Relaxed surfaces of In7AlP8 (F-43m)

Miller indices refer to the conventional cell with roughly a = 11.8 Å. A slab's termination, or an adsorbate's site, needn't be the most stable one. Unless it was free, the lattice is the bulk crystal's, which may come from another functional.

A (110) slab (2 Al, 14 In and 16 P atoms), relaxed in r2SCAN+rVV10 with the first 16 atoms held:
32
Lattice="8.247 0 0 0 11.663 0 0 0 20.6171" pbc="T T F"
P 2.061 9.96 5.705
P 6.186 9.96 5.705
P 1.946 4.259 5.786
P 6.301 4.259 5.786
In 4.123 5.413 6.318
In 0 11.229 6.319
In 4.123 11.215 6.349
Al 0 5.391 6.437
P 0 7.224 7.89
P 0 1.458 7.981
In 2.067 2.916 7.977
In 6.18 2.916 7.977
P 4.123 7.289 7.982
In 2.057 8.747 7.987
In 6.19 8.747 7.987
P 4.123 1.393 8.074
P 2.154 10.315 10.022
P 6.092 10.315 10.022
Al 4.123 0.032 10.076
P 2.064 4.384 10.092
P 6.183 4.384 10.092
In 0 5.886 10.139
In 0 0.045 10.154
In 4.123 5.886 10.175
In 2.065 2.458 11.695
In 6.182 2.458 11.695
In 2.096 8.447 11.705
In 6.151 8.447 11.705
P 4.123 1.112 12.173
P 0 7.223 12.323
P 0 1.246 12.421
P 4.123 7.159 12.402

A (110) slab with O added as an adsorbate (2 Al, 14 In, 1 O and 16 P atoms), relaxed in r2SCAN+rVV10 with the first 16 atoms held:
33
Lattice="8.247 0 0 0 11.663 0 0 0 20.6171" pbc="T T F"
P 0 1.207 5.789
P 0 7.127 5.848
P 4.123 7.056 5.797
P 4.123 1.105 5.986
In 2.094 8.361 6.434
In 6.153 8.361 6.434
In 2.06 2.437 6.472
In 6.187 2.437 6.472
Al 4.123 0 8.074
P 2.062 4.374 8.074
P 6.185 4.374 8.074
In 0 5.839 8.074
In 4.123 5.831 8.074
P 2.154 10.27 8.074
P 6.093 10.27 8.074
In 0 11.656 8.074
P 4.129 1.376 10.015
P 0.008 7.428 10.108
P 0.005 1.431 10.165
In 2.079 2.898 10.214
In 6.179 2.899 10.215
P 4.126 7.26 10.222
In 2.117 8.861 10.243
In 6.14 8.856 10.247
O 0.032 6.671 11.535
In 4.126 11.304 11.837
In 4.131 5.373 11.908
In 0.005 11.249 11.875
Al 0.017 5.051 12.101
P 2.063 4.015 12.506
P 6.207 4.025 12.501
P 2.087 10.029 12.528
P 6.168 10.033 12.53

A (110) slab with O added as an adsorbate (2 Al, 14 In, 1 O and 16 P atoms), relaxed in r2SCAN+rVV10 with the first 16 atoms held:
33
Lattice="8.247 0 0 0 11.663 0 0 0 20.6171" pbc="T T F"
P 2.061 9.96 5.705
P 6.186 9.96 5.705
P 1.946 4.259 5.786
P 6.301 4.259 5.786
In 4.123 5.413 6.318
In 0 11.229 6.319
In 4.123 11.215 6.349
Al 0 5.391 6.437
P 0 7.224 7.89
P 0 1.458 7.981
In 2.067 2.916 7.977
In 6.18 2.916 7.977
P 4.123 7.289 7.982
In 2.057 8.747 7.987
In 6.19 8.747 7.987
P 4.123 1.393 8.074
P 2.113 10.317 10.034
P 6.133 10.316 10.033
Al 4.123 11.607 10.001
P 2.068 4.373 10.088
P 6.177 4.373 10.087
In 8.246 5.872 10.115
In 0 0.16 10.196
In 4.122 5.882 10.172
O 4.125 0.924 11.418
In 2.088 8.428 11.695
In 6.158 8.428 11.694
In 2.016 2.794 12.061
In 6.226 2.794 12.059
P 0 7.188 12.313
P 4.123 7.156 12.399
P 8.245 1.327 12.462
P 4.122 1.632 12.916

A (110) slab with O added as an adsorbate (2 Al, 14 In, 1 O and 16 P atoms), relaxed in r2SCAN+rVV10 with the first 16 atoms held:
33
Lattice="8.247 0 0 0 11.663 0 0 0 20.6171" pbc="T T F"
P 0 1.207 5.789
P 0 7.127 5.848
P 4.123 7.056 5.797
P 4.123 1.105 5.986
In 2.094 8.361 6.434
In 6.153 8.361 6.434
In 2.06 2.437 6.472
In 6.187 2.437 6.472
Al 4.123 0 8.074
P 2.062 4.374 8.074
P 6.185 4.374 8.074
In 0 5.839 8.074
In 4.123 5.831 8.074
P 2.154 10.27 8.074
P 6.093 10.27 8.074
In 0 11.656 8.074
P 4.131 1.401 10.046
P 0.004 1.432 10.187
In 6.192 2.955 10.241
P 4.112 7.334 10.151
P 8.245 7.264 10.231
In 2.045 8.816 10.193
In 2.065 2.944 10.252
In 6.186 8.808 10.25
Al 0.008 5.46 11.723
In 4.109 5.497 11.853
In 4.232 11.341 11.882
In 8.14 11.318 11.966
P 1.944 4.315 12.396
P 6.298 4.338 12.388
P 2.077 10.13 12.446
P 6.166 9.939 12.576
O 2.116 9.096 13.545

A (110) slab with O added as an adsorbate (2 Al, 14 In, 1 O and 16 P atoms), relaxed in r2SCAN+rVV10 with the first 16 atoms held:
33
Lattice="8.247 0 0 0 11.663 0 0 0 20.6171" pbc="T T F"
P 2.061 9.96 5.705
P 6.186 9.96 5.705
P 1.946 4.259 5.786
P 6.301 4.259 5.786
In 4.123 5.413 6.318
In 0 11.229 6.319
In 4.123 11.215 6.349
Al 0 5.391 6.437
P 0 7.224 7.89
P 0 1.458 7.981
In 2.067 2.916 7.977
In 6.18 2.916 7.977
P 4.123 7.289 7.982
In 2.057 8.747 7.987
In 6.19 8.747 7.987
P 4.123 1.393 8.074
P 2.153 10.3 10.03
P 6.092 10.3 10.031
Al 4.123 0.036 10.08
P 2.064 4.379 10.1
P 6.18 4.379 10.1
In 8.245 5.874 10.084
In 8.246 0.049 10.166
In 4.122 5.89 10.185
In 2.058 2.47 11.724
In 6.184 2.468 11.723
In 2.191 8.498 11.794
In 6.051 8.498 11.795
P 4.121 1.113 12.176
P 8.245 7.299 12.261
P 8.245 1.24 12.431
P 4.12 7.086 12.478
O 0.001 6.298 13.392

A (110) slab with O added as an adsorbate (2 Al, 14 In, 1 O and 16 P atoms), relaxed in r2SCAN+rVV10 with the first 16 atoms held:
33
Lattice="8.247 0 0 0 11.663 0 0 0 20.6171" pbc="T T F"
P 2.061 9.96 5.705
P 6.186 9.96 5.705
P 1.946 4.259 5.786
P 6.301 4.259 5.786
In 4.123 5.413 6.318
In 0 11.229 6.319
In 4.123 11.215 6.349
Al 0 5.391 6.437
P 0 7.224 7.89
P 0 1.458 7.981
In 2.067 2.916 7.977
In 6.18 2.916 7.977
P 4.123 7.289 7.982
In 2.057 8.747 7.987
In 6.19 8.747 7.987
P 4.123 1.393 8.074
P 2.164 10.27 9.995
P 6.1 10.292 10.028
Al 4.116 11.642 10.043
P 2.051 4.363 10.125
P 6.18 4.473 10.078
In 0.01 5.929 10.128
In 0.027 11.656 10.113
In 4.101 5.919 10.169
O 6.211 3.853 11.549
In 2.055 2.448 11.73
In 6.152 8.418 11.721
In 2.094 8.454 11.73
In 6.19 1.884 12.128
P 3.962 0.864 12.223
P 0.01 7.219 12.343
P 4.111 7.157 12.42
P 0.183 0.946 12.497

A (110) slab with S added as an adsorbate (2 Al, 14 In, 16 P and 1 S atoms), relaxed in r2SCAN+rVV10 with the first 16 atoms held:
33
Lattice="8.247 0 0 0 11.663 0 0 0 20.6171" pbc="T T F"
P 0 1.207 5.789
P 0 7.127 5.848
P 4.123 7.056 5.797
P 4.123 1.105 5.986
In 2.094 8.361 6.434
In 6.153 8.361 6.434
In 2.06 2.437 6.472
In 6.187 2.437 6.472
Al 4.123 0 8.074
P 2.062 4.374 8.074
P 6.185 4.374 8.074
In 0 5.839 8.074
In 4.123 5.831 8.074
P 2.154 10.27 8.074
P 6.093 10.27 8.074
In 0 11.656 8.074
P 4.112 1.435 10.037
P 8.19 1.455 10.162
In 2.003 2.914 10.202
P 0.027 7.31 10.152
P 4.129 7.262 10.198
In 2.106 8.822 10.238
In 6.165 3.016 10.26
In 6.183 8.8 10.282
In 3.821 5.34 11.791
In 4.127 11.305 11.805
Al 0.102 5.764 11.875
In 8.239 11.27 11.858
P 1.691 4.201 12.397
P 2.073 10.034 12.494
P 6.167 10.038 12.524
P 5.786 4.012 12.632
S 6.661 5.894 13.27

A (110) slab with S added as an adsorbate (2 Al, 14 In, 16 P and 1 S atoms), relaxed in r2SCAN+rVV10 with the first 16 atoms held:
33
Lattice="8.247 0 0 0 11.663 0 0 0 20.6171" pbc="T T F"
P 2.061 9.96 5.705
P 6.186 9.96 5.705
P 1.946 4.259 5.786
P 6.301 4.259 5.786
In 4.123 5.413 6.318
In 0 11.229 6.319
In 4.123 11.215 6.349
Al 0 5.391 6.437
P 0 7.224 7.89
P 0 1.458 7.981
In 2.067 2.916 7.977
In 6.18 2.916 7.977
P 4.123 7.289 7.982
In 2.057 8.747 7.987
In 6.19 8.747 7.987
P 4.123 1.393 8.074
P 6.115 10.325 9.929
Al 4.136 11.595 9.925
P 2.153 10.285 10.024
In 0.02 0.024 10.126
P 6.187 4.388 10.12
P 2.044 4.368 10.157
In 4.109 5.926 10.229
In 8.209 6.009 10.254
In 6.382 2.491 11.737
In 2.056 2.414 11.757
In 2.034 8.526 11.856
P 4.268 1.053 12.003
In 5.881 8.855 11.958
P 4.054 7.178 12.434
P 8.063 7.469 12.374
P 0.061 1.11 12.488
S 4.389 11.033 13.217

A (110) slab with S added as an adsorbate (2 Al, 14 In, 16 P and 1 S atoms), relaxed in r2SCAN+rVV10 with the first 16 atoms held:
33
Lattice="8.247 0 0 0 11.663 0 0 0 20.6171" pbc="T T F"
P 0 1.207 5.789
P 0 7.127 5.848
P 4.123 7.056 5.797
P 4.123 1.105 5.986
In 2.094 8.361 6.434
In 6.153 8.361 6.434
In 2.06 2.437 6.472
In 6.187 2.437 6.472
Al 4.123 0 8.074
P 2.062 4.374 8.074
P 6.185 4.374 8.074
In 0 5.839 8.074
In 4.123 5.831 8.074
P 2.154 10.27 8.074
P 6.093 10.27 8.074
In 0 11.656 8.074
P 4.167 1.405 10.03
P 4.079 7.367 10.097
P 8.242 1.49 10.17
In 2.117 2.939 10.179
P 8.234 7.19 10.245
In 6.204 8.794 10.239
In 6.179 3.01 10.285
In 1.992 8.813 10.258
Al 8.179 5.442 11.849
In 4.111 11.267 11.791
In 8.234 11.298 11.856
In 4.189 5.799 12.02
P 1.435 3.761 12.483
P 6.161 4.36 12.493
P 2.049 10.035 12.507
P 6.172 10.017 12.492
S 1.985 5.762 13.233

A (110) slab with S added as an adsorbate (2 Al, 14 In, 16 P and 1 S atoms), relaxed in r2SCAN+rVV10 with the first 16 atoms held:
33
Lattice="8.247 0 0 0 11.663 0 0 0 20.6171" pbc="T T F"
P 0 1.207 5.789
P 0 7.127 5.848
P 4.123 7.056 5.797
P 4.123 1.105 5.986
In 2.094 8.361 6.434
In 6.153 8.361 6.434
In 2.06 2.437 6.472
In 6.187 2.437 6.472
Al 4.123 0 8.074
P 2.062 4.374 8.074
P 6.185 4.374 8.074
In 0 5.839 8.074
In 4.123 5.831 8.074
P 2.154 10.27 8.074
P 6.093 10.27 8.074
In 0 11.656 8.074
P 4.107 1.437 9.989
P 4.101 7.327 10.132
P 8.234 1.388 10.213
In 6.202 2.942 10.232
P 0.022 7.31 10.232
In 6.157 8.791 10.232
In 2.029 2.936 10.263
In 2.093 8.893 10.258
Al 8.245 5.481 11.688
In 4.113 5.47 11.808
In 8.037 11.146 11.853
In 4.238 11.563 11.946
P 1.931 4.338 12.392
P 6.302 4.336 12.368
P 5.967 9.925 12.538
P 1.699 9.747 12.679
S 2.313 0.039 13.425
